Relaxed point defects in SnGe4O9 (C2)

Each is one defect in a periodic cell, named by the atoms that it adds and removes. Nearby atoms may have rearranged, and its site needn't be the most stable one. Unless it was free, the lattice is the bulk crystal's, which may come from another functional.

In in place of one Ge atom (Ge19InO45Sn5, charge +1), loosely relaxed in r2SCAN:
70
Lattice="0.254 -5.7523 -8.4345 0.254 5.7523 -8.4345 9.3578 0 -4.1571" pbc="T T T"
O 5.316 0.825 -17.376
O 9.181 -1.974 -17.255
Sn 7.895 -0.129 -16.777
O 2.867 1.01 -16.276
O 6.968 -2.05 -16.104
Ge 5.258 -2.277 -15.642
O 4.981 2.121 -15.157
O 8.987 -3.464 -14.853
O 4.794 -0.761 -14.856
O 1.841 -0.853 -14.782
Ge 3.323 0.221 -14.766
O 8.978 -0.675 -14.676
O 8.8 2.204 -14.423
Ge 4.97 3.365 -13.925
Ge 8.591 -2.166 -13.752
O 6.885 -2.04 -13.275
O 3.465 0.984 -13.2
Ge 5.696 -3.492 -12.812
O 2.317 -3.056 -12.748
Ge 2.226 2.225 -12.662
Ge 9.493 2.261 -12.692
Sn 6.121 -0.044 -12.487
O 5.919 2.827 -12.542
O 8.232 0.997 -12.26
O 9.355 -2.086 -12.168
O 4.726 -2.034 -12.078
O 0.961 0.964 -12.147
O 8.492 3.797 -11.975
Ge 3.154 -2.378 -11.342
Ge 6.934 3.379 -11.198
O 6.276 -3.797 -10.989
O 3.008 2.205 -10.992
O 3.194 5.103 -10.674
Ge 4.857 -5.405 -10.632
O 7.053 -0.899 -10.595
Ge 1.16 0.262 -10.554
O 2.57 -0.893 -10.543
O 6.194 4.854 -10.536
In 8.746 0.373 -10.403
O 3.17 -3.684 -10.171
Ge 6.538 -2.411 -9.871
O 7.256 2.149 -9.947
Ge 2.873 3.51 -9.843
O 4.983 -2.086 -9.071
O 1.475 1.019 -9.006
O 1.307 3.771 -9.038
O 4.15 3.15 -8.704
O 7.681 -2.82 -8.577
Sn 3.904 -0.193 -8.525
O 9.378 0.841 -8.468
Ge 3.922 -3.563 -8.429
Sn 0.299 5.627 -8.356
Ge 7.961 2.272 -8.118
O 2.874 -2.029 -7.893
O 6.676 0.992 -7.817
Ge 8.593 -2.273 -7.171
Ge 1.392 -2.143 -6.94
O 0.901 2.137 -6.787
O 5.201 -0.897 -6.366
Ge 6.643 0.156 -6.281
O 8.12 -0.841 -6.232
O 1.354 -0.533 -6.127
O 4.682 2.186 -6.058
O 1.09 -3.456 -5.846
Ge 1.048 3.393 -5.582
O 3.103 -1.973 -4.807
O 6.708 0.972 -4.741
Sn 1.995 -0.17 -4.168
O 4.08 0.797 -3.89
O 0.9 -1.906 -3.593

In in place of one Ge atom (Ge19InO45Sn5, charge +3), loosely relaxed in r2SCAN:
70
Lattice="0.254 -5.7523 -8.4345 0.254 5.7523 -8.4345 9.3578 0 -4.1571" pbc="T T T"
O 8.868 -1.963 -17.447
O 5.475 0.97 -17.321
Sn 7.601 0.049 -16.973
O 6.643 -1.925 -16.343
Ge 5.092 -2.229 -15.52
Ge 8.905 3.454 -15.427
O 5.214 2.329 -15.149
O 1.539 -0.701 -14.893
O 4.464 -0.768 -14.728
Ge 2.892 0.422 -14.622
O 8.851 2.264 -14.163
O 1.552 1.776 -14.079
Ge 8.713 -2.765 -13.97
Ge 1.161 -2.161 -13.943
O 7.31 -2.148 -13.139
O 3.61 0.891 -13.03
Sn 5.723 0.149 -12.946
O 5.947 3.229 -12.781
Ge 6.08 -3.433 -12.538
O 2.128 -2.326 -12.462
Ge 2.272 2.137 -12.418
O 4.986 -1.923 -12.114
O 8.433 1.101 -12.066
O 8.469 3.983 -11.878
O 1.116 0.764 -11.801
Ge 3.44 -2.243 -11.31
Ge 6.781 3.684 -11.34
O 6.881 -3.601 -10.876
O 3.179 2.311 -10.851
O 7.075 -0.709 -10.567
Ge 8.595 0.209 -10.584
Ge 4.754 -5.291 -10.53
O 3.361 5.117 -10.483
O 6.297 5.171 -10.505
O 3.209 -0.642 -10.342
Ge 1.473 0.022 -10.278
O 6.569 2.331 -10.263
O 3.374 -3.534 -10.104
O 0.586 -1.51 -9.875
Ge 6.851 -2.249 -9.773
Ge 2.908 3.601 -9.702
O 5.235 -1.97 -9.068
O 1.239 3.984 -9.066
O 8.668 1.05 -9.037
O 1.698 0.997 -8.828
O 0.265 -3.963 -8.738
Ge 7.446 2.376 -8.687
Sn 4.262 -0.28 -8.483
O 7.733 -2.843 -8.377
Ge 0.372 2.281 -8.372
Ge 4.119 -3.408 -8.341
O 3.737 2.89 -8.298
O 5.981 0.845 -8.207
O 3.087 -1.813 -7.843
O 2.715 -4.457 -7.746
In 1.289 -2.67 -7.226
O 7.869 1.936 -6.867
O 1.126 2.303 -6.681
O 8.039 -0.687 -6.362
O 4.976 -0.539 -6.421
Ge 6.444 0.628 -6.424
O 0.581 -0.959 -6.271
O 5.232 2.152 -5.961
Ge 4.579 -2.121 -5.618
O 2.958 -2.04 -4.922
O 6.899 0.741 -4.667
Sn 1.789 -0.242 -4.462
Sn 8.848 -0.191 -4.485
O 4.443 1.164 -3.703
O 0.924 -2.063 -3.515

In in place of one Ge atom (Ge19InO45Sn5, atomic moments summing to 0.8 μB), relaxed in r2SCAN:
70
Lattice="0.254 -5.7523 -8.4345 0.254 5.7523 -8.4345 9.3578 0 -4.1571" pbc="T T T"
O 8.852 -2.002 -17.505
O 5.556 0.968 -17.308
Sn 7.775 -0.026 -16.925
O 6.665 -1.916 -16.298
O 3.021 1.203 -16.182
Ge 5.114 -2.227 -15.461
Ge 8.907 3.451 -15.455
O 5.283 2.289 -15.135
O 9.152 -0.944 -14.752
O 1.715 -0.87 -14.731
O 4.551 -0.723 -14.716
Ge 2.965 0.389 -14.603
O 8.712 2.221 -14.248
O 1.607 1.764 -14.128
Ge 8.551 -2.428 -14.002
O 7.022 -2.015 -13.223
O 3.632 0.894 -13.02
Sn 5.774 0.026 -12.801
O 5.858 3.19 -12.671
Ge 5.965 -3.482 -12.599
Ge 9.611 2.261 -12.601
O 2.034 -2.769 -12.454
Ge 2.336 2.162 -12.455
O 4.827 -1.989 -12.066
O 8.357 1.024 -12.086
O 8.51 3.804 -11.957
O 1.101 0.922 -11.896
Ge 3.281 -2.37 -11.281
Ge 6.861 3.599 -11.322
O 6.805 -3.559 -10.936
O 3.261 2.245 -10.884
O 7.158 -0.711 -10.552
Ge 4.839 -5.378 -10.483
Ge 8.655 0.277 -10.539
O 6.392 5.113 -10.507
O 2.819 -0.886 -10.381
Ge 1.271 0.058 -10.405
O 3.442 5.022 -10.371
O 6.586 2.287 -10.201
O 3.399 -3.637 -10.059
Ge 6.805 -2.246 -9.796
Ge 2.96 3.464 -9.678
O 5.214 -1.934 -9.066
O 1.292 3.726 -9.105
O 8.74 1.087 -8.983
O 1.506 0.937 -8.913
O 0.41 -3.087 -8.822
Ge 7.42 2.321 -8.585
O 7.815 -2.805 -8.481
Sn 4.249 -0.196 -8.382
Ge 4.144 -3.447 -8.32
O 3.801 2.854 -8.256
O 6.207 0.875 -8.083
O 3.186 -1.876 -7.731
In 1.331 -2.55 -7.125
O 7.961 2.038 -6.783
O 1.037 2.159 -6.718
O 8.092 -0.718 -6.368
O 5.14 -0.594 -6.384
Ge 6.69 0.499 -6.378
O 0.674 -0.831 -6.174
O 5.035 2.15 -5.93
Ge 4.636 -2.147 -5.62
Ge 0.899 3.406 -5.496
O 2.991 -2.027 -4.929
O 6.915 0.891 -4.664
Sn 1.83 -0.207 -4.344
Sn 9.198 -0.112 -4.272
O 4.421 1.03 -3.669
O 0.956 -2.061 -3.503

In in place of one Ge atom (Ge19InO45Sn5, charge +2, atomic moments summing to 0.9 μB), loosely relaxed in r2SCAN:
70
Lattice="0.254 -5.7523 -8.4345 0.254 5.7523 -8.4345 9.3578 0 -4.1571" pbc="T T T"
O 5.338 0.849 -17.394
O 9.19 -1.988 -17.281
Sn 7.962 -0.145 -16.787
O 2.895 0.925 -16.315
O 6.989 -2.043 -16.121
Ge 5.288 -2.21 -15.611
O 4.875 2.086 -15.129
O 8.984 -3.488 -14.85
O 1.934 -0.901 -14.791
O 4.91 -0.68 -14.76
O 9.011 -0.703 -14.699
Ge 3.378 0.269 -14.741
O 8.702 2.203 -14.476
Ge 4.976 3.334 -13.897
Ge 8.627 -2.181 -13.756
O 6.903 -1.995 -13.295
O 3.52 0.924 -13.112
Ge 5.673 -3.506 -12.822
O 2.335 -3.077 -12.77
Ge 9.394 2.253 -12.748
Ge 2.286 2.224 -12.617
Sn 6.164 -0.164 -12.537
O 5.874 2.653 -12.524
O 8.123 0.886 -12.331
O 9.32 -2.154 -12.133
O 4.739 -1.961 -12.098
O 0.985 0.983 -12.14
O 8.401 3.754 -12.044
Ge 3.15 -2.347 -11.371
Ge 6.873 3.336 -11.209
O 6.263 -3.758 -11.018
O 3.024 2.205 -10.924
O 6.92 -0.836 -10.656
Ge 4.828 -5.416 -10.631
Ge 1.178 0.26 -10.558
O 6.141 4.825 -10.593
O 2.596 -0.871 -10.54
In 8.711 0.382 -10.415
O 3.186 -3.652 -10.2
O 7.257 2.118 -9.96
Ge 6.502 -2.388 -9.888
Ge 2.843 3.543 -9.814
O 1.251 3.756 -9.05
O 4.992 -2.084 -9.014
O 1.38 1.013 -8.995
O 7.79 -2.663 -8.713
O 4.11 3.297 -8.64
Sn 3.91 -0.209 -8.483
O 9.367 0.849 -8.484
Ge 3.901 -3.574 -8.448
Sn 0.321 5.611 -8.311
Ge 7.966 2.258 -8.124
O 2.837 -2.047 -7.921
O 6.658 0.994 -7.808
Ge 8.602 -2.25 -7.198
Ge 1.383 -2.175 -6.927
O 0.767 2.114 -6.811
O 5.262 -0.946 -6.322
O 8.176 -0.808 -6.253
Ge 6.68 0.152 -6.275
O 1.3 -0.575 -6.107
O 4.662 2.243 -6.055
O 1.244 -3.539 -5.858
Ge 1.059 3.367 -5.609
O 3.134 -1.962 -4.757
O 6.726 1.019 -4.763
Sn 1.968 -0.178 -4.162
O 4.086 0.818 -3.892
O 0.926 -1.929 -3.585
O 2.906 -0.623 -2.237

One Sn vacancy (Ge20O45Sn4), relaxed in r2SCAN:
69
Lattice="0.254 -5.7522 -8.4345 0.254 5.7522 -8.4345 9.8658 0 -21.0261" pbc="T T T"
O 10.031 -1.078 -31.403
O 9.22 2.317 -31.056
Ge 9.193 -2.497 -30.77
O 10.115 -3.067 -29.401
Ge 9.971 2.602 -29.375
O 9.126 0.975 -29.036
O 8.979 3.911 -28.703
O 7.712 -0.763 -27.482
Ge 9.214 0.234 -27.471
O 7.141 2.316 -27.115
Ge 7.236 -2.237 -26.632
O 9.209 1.02 -25.92
O 9.16 3.705 -25.853
Ge 7.947 2.29 -25.475
O 8.23 -2.849 -25.348
O 6.609 0.974 -24.925
O 6.968 3.808 -24.727
Ge 9.072 -2.281 -23.901
O 8.565 2.042 -23.612
O 8.385 -0.75 -23.49
O 5.391 -0.536 -23.339
Ge 7.186 0.496 -23.28
O 5.432 2.212 -22.779
Ge 5.073 -2.104 -22.481
O 7.353 3.727 -21.713
O 7.274 0.866 -21.586
O 6.191 -2.414 -21.219
Sn 6.184 5.615 -21.176
Ge 6.209 2.237 -21.07
O 5.134 3.729 -20.556
O 4.845 1.086 -20.468
Ge 7.094 -2.105 -19.785
O 6.942 2.231 -19.353
O 3.686 -0.762 -18.878
O 6.59 -0.654 -18.899
Ge 5.081 0.347 -18.904
O 3.506 2.159 -18.472
Ge 3.201 -2.327 -18.146
O 5.368 3.902 -17.493
O 5.46 0.996 -17.322
Sn 7.816 -0.105 -16.979
O 4.183 -2.883 -16.813
Ge 4.204 2.21 -16.751
Sn 4.264 5.466 -16.793
O 2.946 1.052 -16.186
O 3.089 3.744 -16.22
Ge 5.156 -2.274 -15.518
O 5.124 2.388 -15.19
O 4.624 -0.772 -14.758
Ge 3.095 0.227 -14.674
O 1.695 -0.757 -14.436
O 1.408 2.143 -14.188
Ge 1.186 -2.325 -13.907
O 3.244 3.818 -13.283
O 3.542 1.037 -13.191
O 2.107 -2.864 -12.501
Ge 2.277 2.22 -12.526
Sn 2.122 5.546 -12.504
O 1.126 3.705 -11.915
O 1.145 0.951 -11.779
Ge 3.35 -2.463 -11.361
O 3.255 2.286 -10.975
O 3.09 -0.877 -10.612
Ge 1.573 0.013 -10.385
O 1.368 3.665 -9.072
O 2.239 0.619 -8.807
Ge 1.22 -2.462 -7.055
O 1.061 2.263 -6.748
O 0.708 -0.906 -6.343

Nb in place of one Ge atom (Ge19NbO45Sn5, charge +1), loosely relaxed in r2SCAN:
70
Lattice="0.254 -5.7523 -8.4345 0.254 5.7523 -8.4345 9.3578 0 -4.1571" pbc="T T T"
O 9.003 -1.912 -17.364
O 5.462 0.972 -17.38
Sn 7.931 -0.019 -16.734
O 2.944 0.974 -16.31
O 6.812 -1.957 -16.158
Ge 5.204 -2.335 -15.491
O 5.065 2.148 -15.174
O 8.751 -3.506 -15.045
O 1.731 -0.858 -14.809
Ge 3.165 0.208 -14.758
O 4.677 -0.803 -14.721
O 9.09 -0.727 -14.623
O 8.751 2.25 -14.372
Ge 8.594 -2.255 -13.849
O 6.943 -1.994 -13.243
O 3.476 0.922 -13.182
O 2.276 -2.835 -12.689
Sn 5.725 -0.101 -12.722
Ge 9.558 2.361 -12.714
Ge 5.895 -3.51 -12.631
Ge 2.253 2.241 -12.628
O 5.872 2.92 -12.567
O 9.58 -2.812 -12.516
O 8.284 1.079 -12.236
O 1 0.957 -12.097
O 8.503 3.841 -12.052
O 4.816 -2.019 -11.953
Ge 3.197 -2.339 -11.276
Ge 6.952 3.431 -11.289
O 6.718 -3.619 -10.958
O 3.106 2.159 -10.972
Ge 4.987 -5.543 -10.5
O 2.696 -0.813 -10.492
Ge 1.245 0.251 -10.514
Nb 8.629 0.432 -10.491
O 3.477 4.947 -10.538
O 7.145 -0.794 -10.425
O 6.423 4.898 -10.447
O 3.091 -3.605 -10.084
O 7.087 2.138 -10.091
Ge 6.596 -2.354 -9.766
Ge 2.944 3.415 -9.768
O 5.003 -2.016 -9.06
O 1.336 3.796 -9.102
O 1.484 1.075 -8.986
O 8.969 1.08 -8.747
O 7.682 -2.808 -8.471
Ge 3.95 -3.523 -8.411
Sn 3.95 -0.134 -8.411
O 3.947 2.949 -8.411
Ge 7.693 2.36 -8.269
O 2.898 -2.017 -7.763
O 6.41 1.072 -7.84
Ge 1.304 -2.357 -7.06
Ge 8.662 -2.252 -7.133
O 0.806 2.137 -6.735
O 0.751 -0.797 -6.404
O 8.168 -0.723 -6.359
O 5.204 -0.812 -6.332
Ge 6.654 0.253 -6.31
O 1.172 -3.618 -5.865
O 4.79 2.16 -5.853
Ge 4.7 -2.338 -5.548
Ge 0.943 3.428 -5.534
O 3.079 -2.02 -4.875
O 6.896 0.958 -4.726
Sn 9.325 -0.02 -4.246
Sn 2.177 -0.103 -4.1
O 0.956 -1.994 -3.58
O 4.42 0.92 -3.644

Nb in place of one Ge atom (Ge19NbO45Sn5, charge -1), loosely relaxed in r2SCAN:
70
Lattice="0.254 -5.7523 -8.4345 0.254 5.7523 -8.4345 9.3578 0 -4.1571" pbc="T T T"
O 8.927 -2.042 -17.516
O 5.43 0.969 -17.429
Sn 7.872 -0.136 -16.823
O 2.923 0.987 -16.289
O 6.819 -2.033 -16.154
Ge 5.196 -2.366 -15.504
Ge 8.878 3.417 -15.451
O 8.761 -3.602 -15.175
O 5.065 2.125 -15.204
O 4.646 -0.852 -14.765
O 9.055 -0.809 -14.819
Ge 3.213 0.202 -14.753
O 1.651 -0.711 -14.723
O 8.688 2.168 -14.241
Ge 8.611 -2.327 -13.973
O 7.004 -1.996 -13.257
O 3.39 0.95 -13.191
O 2.188 -2.821 -12.676
Ge 5.926 -3.487 -12.608
Ge 9.555 2.223 -12.576
Ge 2.192 2.251 -12.594
O 5.893 2.931 -12.602
Sn 5.97 -0.072 -12.529
O 0.917 0.996 -12.078
O 4.814 -2.016 -12.007
O 8.258 1.072 -11.914
O 8.529 3.759 -11.941
Ge 3.212 -2.344 -11.303
Ge 6.921 3.401 -11.257
O 6.82 -3.519 -10.965
O 3.015 2.114 -10.929
O 2.685 -0.807 -10.58
Ge 8.648 -0.103 -10.588
O 6.475 4.997 -10.576
Ge 4.946 -5.567 -10.545
O 6.845 -0.647 -10.461
Ge 1.2 0.191 -10.548
O 3.536 4.869 -10.488
O 3.031 -3.59 -10.095
O 6.628 2.241 -9.993
Ge 6.593 -2.279 -9.763
Ge 2.933 3.395 -9.744
O 4.968 -2.044 -9.114
O 8.872 0.935 -9.075
O 1.292 3.739 -9.136
O 1.379 0.879 -8.95
O 0.355 -2.452 -8.462
Sn 0.259 5.631 -8.468
Ge 3.928 -3.522 -8.439
O 7.572 -2.713 -8.372
Sn 3.994 -0.129 -8.356
Ge 7.632 2.188 -8.433
O 3.894 2.867 -8.373
O 2.958 -1.999 -7.812
O 6.417 0.911 -7.84
O 1.195 2.292 -6.859
Nb 1.283 -1.887 -6.812
O 5.173 -0.844 -6.285
O 8.131 -0.798 -6.237
Ge 6.633 0.21 -6.248
O 1.824 -0.215 -6.069
O 4.878 2.121 -5.868
O 0.95 -3.405 -5.788
Ge 0.939 3.458 -5.61
Ge 4.637 -2.394 -5.545
O 3 -2.14 -4.936
O 6.932 0.988 -4.708
Sn 1.629 0.272 -4.031
O 4.41 1.011 -3.627
O 0.864 -1.991 -3.548

Nb in place of one Ge atom (Ge19NbO45Sn5, atomic moments summing to 0.9 μB), loosely relaxed in r2SCAN:
70
Lattice="0.254 -5.7523 -8.4345 0.254 5.7523 -8.4345 9.3578 0 -4.1571" pbc="T T T"
O 8.99 -1.902 -17.371
O 5.447 0.932 -17.374
Sn 7.884 -0.019 -16.749
O 2.958 0.934 -16.316
O 6.809 -1.953 -16.151
Ge 5.194 -2.324 -15.486
O 5.062 2.12 -15.166
O 8.738 -3.49 -15.014
O 1.723 -0.836 -14.795
O 4.669 -0.811 -14.706
Ge 3.177 0.219 -14.735
O 9.076 -0.723 -14.61
O 8.765 2.264 -14.404
Ge 8.593 -2.245 -13.816
O 6.939 -2 -13.215
O 3.488 0.916 -13.154
O 2.269 -2.825 -12.697
Ge 9.555 2.352 -12.729
Ge 5.885 -3.523 -12.633
Sn 5.803 -0.109 -12.599
Ge 2.264 2.229 -12.627
O 5.878 2.93 -12.558
O 9.574 -2.781 -12.472
O 8.278 1.1 -12.268
O 1.004 0.947 -12.103
O 8.516 3.85 -12.046
O 4.806 -2.035 -11.947
Ge 3.189 -2.358 -11.277
Ge 6.963 3.439 -11.283
O 3.107 2.162 -10.968
O 6.672 -3.655 -10.941
O 3.484 4.941 -10.553
Ge 4.975 -5.531 -10.523
O 2.673 -0.839 -10.486
O 6.998 -0.744 -10.485
Ge 1.232 0.245 -10.517
Nb 8.628 0.482 -10.491
O 6.432 4.922 -10.462
O 3.095 -3.633 -10.092
O 7.039 2.161 -10.067
Ge 6.594 -2.312 -9.815
Ge 2.956 3.427 -9.774
O 1.341 3.798 -9.109
O 5.001 -2.054 -9.05
O 1.494 1.077 -9.001
O 8.974 1.101 -8.714
O 7.689 -2.777 -8.516
Ge 3.951 -3.546 -8.411
Sn 3.949 -0.187 -8.41
O 3.948 2.948 -8.413
Ge 7.696 2.353 -8.254
O 2.899 -2.055 -7.772
O 6.401 1.075 -7.826
Ge 8.663 -2.243 -7.166
Ge 1.304 -2.315 -7.011
O 0.856 2.16 -6.759
O 8.182 -0.721 -6.372
O 5.227 -0.839 -6.336
O 0.9 -0.743 -6.347
Ge 6.667 0.247 -6.308
O 1.217 -3.654 -5.882
O 4.789 2.162 -5.857
Ge 4.709 -2.358 -5.547
Ge 0.932 3.435 -5.54
O 3.089 -2.036 -4.881
O 6.892 0.949 -4.722
Sn 2.099 -0.11 -4.223
O 4.408 0.915 -3.672
O 0.96 -2 -3.607
Sn 0.012 -0.022 -0.074

Nb in place of one Ge atom (Ge19NbO45Sn5, charge -3), loosely relaxed in r2SCAN:
70
Lattice="0.254 -5.7523 -8.4345 0.254 5.7523 -8.4345 9.3578 0 -4.1571" pbc="T T T"
O 8.959 -2.059 -17.478
O 5.454 0.787 -17.115
Sn 7.531 -0.045 -16.386
O 6.723 -2.046 -16.306
Ge 8.922 3.424 -15.583
Ge 5.076 -1.819 -15.44
O 5.498 2.416 -15.101
O 1.396 -0.614 -15.027
Ge 3.172 -0.082 -14.856
O 5.983 -0.368 -14.691
O 9.063 -1.001 -14.598
O 8.62 2.215 -14.357
Ge 1.334 -2.288 -13.907
Ge 8.519 -2.516 -13.847
O 3.388 0.755 -13.266
O 7.054 -2.096 -12.965
Ge 5.748 -3.439 -12.71
Ge 9.478 2.234 -12.723
Sn 5.928 0.087 -12.622
Ge 2.268 2.076 -12.575
O 5.644 3.292 -12.478
O 8.227 0.919 -12.241
O 4.59 -2.047 -12.111
O 8.394 3.828 -12.131
O 1.04 0.854 -11.957
O 1.26 3.655 -11.863
O 1.824 -3.626 -11.778
Ge 3.117 -2.564 -11.256
Ge 6.851 3.657 -11.252
O 3.264 2.25 -11.019
O 6.379 -3.637 -10.873
O 7.354 -0.79 -10.579
Ge 8.784 0.432 -10.609
Ge 1.195 -0.004 -10.459
O 3.36 5.166 -10.53
O 6.34 5.154 -10.482
Ge 4.899 -5.216 -10.444
O 2.61 -1.074 -10.445
O 6.781 2.241 -10.227
O 3.67 -3.671 -9.952
Ge 2.934 3.535 -9.859
Ge 6.786 -2.253 -9.831
O 1.299 3.689 -9.098
O 5.293 -1.873 -8.967
O 1.423 0.982 -9.04
O 8.771 0.913 -8.915
O 7.848 -2.893 -8.593
O 0.422 -2.928 -8.521
Ge 7.566 2.322 -8.539
O 3.983 3.232 -8.484
Sn 0.257 5.563 -8.473
Sn 4.274 0.052 -8.44
Ge 4.273 -3.405 -8.21
O 6.313 0.953 -8.013
O 3.196 -1.882 -7.791
O 2.766 -4.318 -7.499
Nb 1.514 -2.489 -6.996
O 0.66 2.061 -6.784
O 8.119 2.005 -6.675
O 0.734 -0.809 -6.61
O 8.042 -0.814 -6.448
Ge 6.766 0.434 -6.378
O 5.126 -0.52 -6.316
O 4.792 2.456 -5.98
O 0.891 -3.6 -5.663
Ge 4.673 -2.091 -5.584
O 2.929 -2.265 -5.232
O 6.767 0.998 -4.708
Sn 2.076 0.23 -4.104
O 4.287 0.959 -3.739

Nb in place of one Ge atom (Ge19NbO45Sn5, charge -2, atomic moments summing to 0.8 μB), loosely relaxed in r2SCAN:
70
Lattice="0.254 -5.7523 -8.4345 0.254 5.7523 -8.4345 9.3578 0 -4.1571" pbc="T T T"
O 8.916 -1.983 -17.513
O 5.383 1.007 -17.349
Sn 0.767 0.087 -16.782
Sn 7.856 -0.173 -16.685
O 2.929 0.869 -16.434
O 6.786 -2.055 -16.16
Ge 8.826 3.408 -15.631
Ge 5.15 -2.266 -15.484
O 8.761 -3.606 -15.264
O 4.753 2.077 -15.122
O 1.788 -0.706 -14.787
O 4.707 -0.709 -14.809
O 9.108 -0.855 -14.651
Ge 3.317 0.428 -14.744
O 8.765 2.172 -14.383
Ge 8.62 -2.456 -13.963
Ge 1.202 -2.188 -14.005
Ge 4.841 3.345 -13.896
O 7.024 -2.062 -13.255
O 3.453 0.954 -13.072
Ge 5.851 -3.506 -12.683
O 2.233 -2.74 -12.699
Ge 2.16 2.217 -12.659
Ge 9.482 2.399 -12.703
O 5.982 2.903 -12.644
Sn 6.293 -0.061 -12.291
O 0.902 0.895 -12.143
O 4.853 -2.019 -11.956
O 8.306 1.082 -12.05
O 8.486 3.827 -12.02
Ge 3.218 -2.238 -11.311
Ge 6.929 3.459 -11.261
O 6.559 -3.718 -10.945
O 2.812 2.094 -10.872
Nb 9.494 0.234 -10.679
O 7.328 -0.948 -10.606
Ge 5.07 -5.433 -10.514
O 2.66 -0.768 -10.52
Ge 1.205 0.258 -10.528
O 3.685 4.85 -10.48
O 6.523 5.03 -10.516
O 3.068 -3.581 -10.194
O 6.646 2.247 -10.044
Ge 6.544 -2.326 -9.815
Ge 2.962 3.421 -9.742
O 4.962 -2.016 -9.068
O 1.325 3.803 -9.129
O 8.802 0.9 -9.024
O 1.309 0.919 -8.88
O 0.323 -3.107 -8.563
Ge 3.834 -3.444 -8.498
O 7.517 -2.932 -8.461
Ge 7.59 2.16 -8.448
O 3.851 2.887 -8.334
Sn 3.543 -0.014 -7.919
O 2.726 -2.069 -7.811
O 6.321 0.957 -7.845
Ge 1.005 -2.239 -7.075
O 0.944 2.298 -6.804
O 8.085 -0.846 -6.402
O 5.135 -0.9 -6.254
Ge 6.619 0.139 -6.331
O 2.097 0.066 -6.199
O 1.312 -3.681 -6.001
O 4.686 2.231 -5.851
O 6.849 0.996 -4.823
O 3.069 -2.036 -4.652
Sn 2.159 0.018 -3.994
O 0.8 -2.071 -3.751
O 4.379 0.864 -3.712

Nb in place of one Ge atom (Ge19NbO45Sn5, charge +1), loosely relaxed in HSE06:
70
Lattice="0.254 -5.7523 -8.4345 0.254 5.7523 -8.4345 9.3578 0 -4.1571" pbc="T T T"
O 8.98 -1.984 -17.431
O 5.402 0.921 -17.329
Sn 7.853 -0.082 -16.81
O 6.814 -2.012 -16.177
Ge 5.189 -2.306 -15.512
Ge 8.882 3.446 -15.482
O 5.239 2.272 -15.193
O 8.719 -3.602 -15.143
O 4.69 -0.733 -14.862
O 1.78 -0.866 -14.782
O 9.062 -0.81 -14.654
Ge 3.197 0.212 -14.721
O 8.68 2.215 -14.279
Ge 8.55 -2.349 -13.96
O 6.98 -1.996 -13.238
O 3.439 0.95 -13.165
Sn 9.429 5.609 -12.699
Ge 5.894 -3.482 -12.605
O 2.225 -2.88 -12.636
Sn 6.019 -0.069 -12.557
Ge 9.548 2.259 -12.647
Ge 2.206 2.168 -12.543
O 5.711 3.048 -12.502
O 8.325 0.964 -12.121
O 4.829 -1.999 -11.984
O 0.97 0.939 -11.985
O 8.436 3.784 -12.012
Ge 3.239 -2.367 -11.291
Ge 6.856 3.472 -11.253
O 6.766 -3.563 -10.958
O 3.139 2.218 -10.969
O 7.2 -0.728 -10.551
Ge 4.871 -5.498 -10.487
O 2.685 -0.865 -10.514
Ge 1.211 0.141 -10.464
Ge 8.666 0.37 -10.51
O 3.388 4.985 -10.503
O 6.354 4.969 -10.448
O 6.895 2.168 -10.095
O 3.201 -3.588 -10.042
Ge 6.736 -2.267 -9.803
Ge 2.9 3.438 -9.754
O 5.14 -1.961 -9.103
O 1.28 3.731 -9.074
O 1.482 1.011 -8.981
O 8.882 0.954 -8.879
O 0.262 -2.751 -8.455
O 7.726 -2.771 -8.46
Sn 4.073 -0.041 -8.542
Ge 4.099 -3.411 -8.39
Ge 7.651 2.267 -8.381
O 3.915 2.961 -8.413
O 6.383 0.996 -7.863
O 3.056 -1.881 -7.83
O 2.641 -4.369 -7.588
Nb 1.401 -2.448 -7.013
O 0.882 2.132 -6.732
O 0.7 -0.793 -6.371
O 8.09 -0.777 -6.276
O 5.115 -0.716 -6.251
Ge 6.601 0.269 -6.295
O 4.836 2.203 -5.861
O 0.918 -3.633 -5.69
Ge 4.642 -2.283 -5.554
Ge 0.962 3.412 -5.534
O 2.899 -2.112 -5.112
O 6.908 0.998 -4.736
Sn 1.927 -0.112 -4.183
O 4.414 0.982 -3.626
O 0.924 -2.014 -3.487
